Relaxed surfaces of Y7ScO12 (C2/c)

Miller indices refer to the conventional cell with roughly a = 14.9 Å, b = 10.6 Å, c = 10.6 Å, beta = 134.9°. A slab's termination, or an adsorbate's site, needn't be the most stable one. Unless it was free, the lattice is the bulk crystal's, which may come from another functional.

A (011) slab (144 O, 12 Sc and 84 Y atoms), relaxed in r2SCAN+rVV10 with the first 80 atoms held:
240
Lattice="14.7978 0 0 -7.3932 12.8579 0 0 0 32.5611" pbc="T T F"
O 9.058 0.912 13.738
O 5.788 1.037 13.734
O -0.054 10.977 13.715
O 3.773 11.087 13.871
O 7.085 4.223 14.006
O -3.444 10.51 13.976
O 12.796 0.835 14.088
O 4.027 4.276 14.081
O -2.075 7.757 14.144
O 5.715 7.356 14.218
O 7.164 10.686 14.225
O 9.453 7.711 14.261
Y 1.86 9.988 14.533
Y 8.992 3.082 14.577
Y 7.687 6.334 14.57
Y 5.296 9.535 14.561
Y -5.539 9.915 14.585
Y -3.408 12.729 14.594
Y 0.006 0.018 14.764
Sc 7.405 0.018 14.764
Sc -3.691 6.447 14.764
Y 3.708 6.447 14.764
Y 10.824 0.164 14.935
Y 12.955 2.979 14.944
Y 5.556 2.905 14.996
Y 2.12 3.359 14.968
Y -0.271 6.559 14.959
Y -1.576 9.811 14.951
O 0.252 2.207 15.304
O -2.037 5.182 15.268
O 1.701 5.538 15.311
O 9.491 5.136 15.385
O 3.389 8.617 15.447
O -5.38 12.059 15.441
O 0.331 8.671 15.522
O 10.86 2.383 15.553
O 3.643 1.806 15.658
O 7.47 1.916 15.813
O 1.628 11.856 15.795
O -1.642 11.981 15.791
O 7.345 6.697 16.748
O 9.064 9.49 16.771
O 5.794 9.615 16.766
O -3.626 6.807 16.903
O 3.955 6.23 17.008
O 7.091 12.8 17.039
O -1.996 9.412 17.121
O 4.033 12.854 17.114
O 5.324 3.477 17.177
O -1.684 3.075 17.25
O 2.054 3.431 17.293
O -0.235 6.406 17.257
Y 0.288 2.054 17.603
Y -2.103 5.254 17.593
Y 1.86 5.635 17.617
Y 9.259 5.708 17.565
Y 3.991 8.449 17.626
Y -5.8 11.66 17.61
Sc 3.708 2.166 17.797
Y 11.107 2.166 17.797
Y 0.011 8.595 17.797
Sc 7.41 8.595 17.797
Y 7.128 2.279 17.991
Y 5.823 5.531 17.984
Y -3.968 8.742 17.967
Y 5.562 11.483 18.029
Y -1.837 11.556 17.977
Y 2.126 11.936 18.001
O 5.362 0.902 18.301
O 9.1 1.258 18.343
O 0.258 10.785 18.336
O 2.092 0.856 18.417
O 10.787 4.337 18.48
O 2.019 7.779 18.473
O 7.73 4.391 18.555
O -3.932 10.961 18.585
O 3.648 10.384 18.69
O 9.027 7.576 18.827
O 5.757 7.701 18.823
O 7.476 10.494 18.846
O 7.404 6.657 7.736
O 9.061 9.558 7.75
O 5.732 9.563 7.77
O 3.866 6.301 8.003
O -3.612 6.658 8.011
O -1.68 3.093 8.107
O -0.155 6.367 8.108
O 7.179 12.851 8.094
O 11.371 0.017 8.18
O 2.059 3.376 8.217
O -1.954 9.427 8.156
O 5.251 3.411 8.294
Y 0.27 2.059 8.515
Y -2.034 5.248 8.519
Y 1.891 5.586 8.521
Sc 7.405 8.577 8.518
Y 9.226 5.796 8.577
Y 4.092 8.407 8.624
Y -5.887 11.57 8.593
Y 11.228 2.108 8.745
Y 5.785 5.532 8.761
Y -0.101 8.49 8.765
Y -3.965 8.714 8.758
Y 5.577 11.49 8.819
Sc 3.684 2.286 8.89
Y 7.033 2.326 8.988
Y -1.856 11.446 8.981
Y 2.211 11.956 9.042
O 5.363 0.804 9.133
O 9.027 1.3 9.132
O 0.327 10.786 9.132
O 2.148 0.845 9.343
O 10.772 4.246 9.367
O 1.977 7.823 9.367
O 7.727 4.365 9.491
O -3.942 10.971 9.528
O 3.637 10.363 9.656
O 9.045 7.567 9.775
O 5.747 7.657 9.765
O 7.464 10.516 9.789
O -0.056 2.39 10.663
O 1.677 5.205 10.684
O -1.611 5.322 10.686
O 11.339 1.911 10.92
O 3.799 2.493 10.913
O -0.328 8.511 10.955
O 5.391 5.111 11.063
O -3.363 8.566 11.067
O 5.308 12.037 11.137
O 7.115 2.109 11.168
O -1.66 11.585 11.166
O 2.046 12.041 11.223
Y 5.282 0.903 11.548
Y 1.845 1.388 11.502
Y 9.23 1.384 11.547
Y 11.371 4.157 11.532
Y 1.606 7.371 11.52
Y 0.326 10.601 11.539
Sc 0.011 4.3 11.735
Y 7.377 4.34 11.726
Y -3.723 10.685 11.731
Sc 3.767 10.724 11.734
Y 13.22 1.213 11.914
Y 3.438 4.471 11.912
Y 5.568 7.244 11.902
Y 9.523 7.654 11.925
Y 7.11 10.836 11.916
Y -1.867 7.187 11.965
O 5.353 9.455 12.248
O 7.659 6.483 12.285
O 9.092 9.822 12.294
O 3.394 0.03 12.42
O 9.404 3.472 12.401
O 2.073 9.424 12.356
O 0.325 0.098 12.496
O 3.453 6.672 12.525
O 11.044 6.075 12.623
O -1.652 3.4 12.741
O 1.614 3.285 12.753
O 0.071 6.199 12.767
O -0.054 2.414 19.794
O 1.669 5.213 19.821
O -1.597 5.328 19.808
O 3.771 2.538 19.939
O 11.362 1.941 20.036
O -0.308 8.515 20.065
O -3.377 8.583 20.141
O 5.411 5.141 20.16
O 5.348 12.047 20.205
O 7.156 2.13 20.276
O -1.67 11.649 20.267
O 2.069 12.016 20.313
Y 5.292 0.959 20.636
Y 1.884 1.426 20.597
Y 11.377 4.142 20.649
Y 1.595 7.4 20.647
Y 0.312 10.635 20.645
Y 9.247 1.369 20.659
Sc 0.006 4.313 20.827
Y 7.438 4.273 20.836
Sc 3.655 10.747 20.827
Y -3.653 10.786 20.83
Y 13.209 1.242 21.042
Y 3.443 4.457 21.029
Y 5.585 7.229 21.014
Y 9.533 7.71 21.013
Y 7.096 10.87 21.023
Y -1.828 7.225 21.059
O 5.376 9.43 21.338
O 7.7 6.504 21.393
O 2.114 9.434 21.424
O 9.082 9.886 21.395
O 3.38 0.047 21.494
O 9.424 3.502 21.498
O 0.345 0.102 21.606
O 11.016 6.12 21.648
O 3.476 6.702 21.641
O 1.628 3.291 21.875
O -1.66 3.408 21.877
O 0.073 6.223 21.898
O 5.77 1.047 22.786
O 9.068 0.956 22.796
O -0.042 10.955 22.772
O 3.785 11.108 22.905
O -3.434 10.5 23.033
O 7.088 4.248 23.07
O 12.838 0.791 23.194
O 4.043 4.367 23.194
O -2.131 7.768 23.218
O 5.787 7.313 23.429
O 9.452 7.809 23.428
O 7.095 10.685 23.429
Y 5.211 9.515 23.519
Y 7.782 6.287 23.573
Y -5.52 10.025 23.58
Sc 11.131 6.327 23.671
Y 1.844 9.981 23.742
Y 0.118 0.123 23.796
Y 9.03 3.081 23.8
Y 3.587 6.506 23.817
Y -3.412 12.757 23.803
Y 10.723 0.206 23.937
Sc 7.41 0.037 24.043
Y 5.589 2.817 23.984
Y 12.924 3.027 24.04
Y 2.051 3.365 24.043
Y -0.253 6.554 24.046
Y -1.489 9.901 23.968
O -2.042 5.237 24.344
O 9.564 5.203 24.267
O 3.444 8.597 24.381
O -5.422 12.044 24.405
O 0.172 2.246 24.453
O 1.697 5.52 24.454
O 0.243 8.62 24.467
O 3.629 1.955 24.55
O 10.949 2.312 24.558
O 7.411 1.956 24.825
O -1.639 11.913 24.812
O 1.689 11.908 24.791
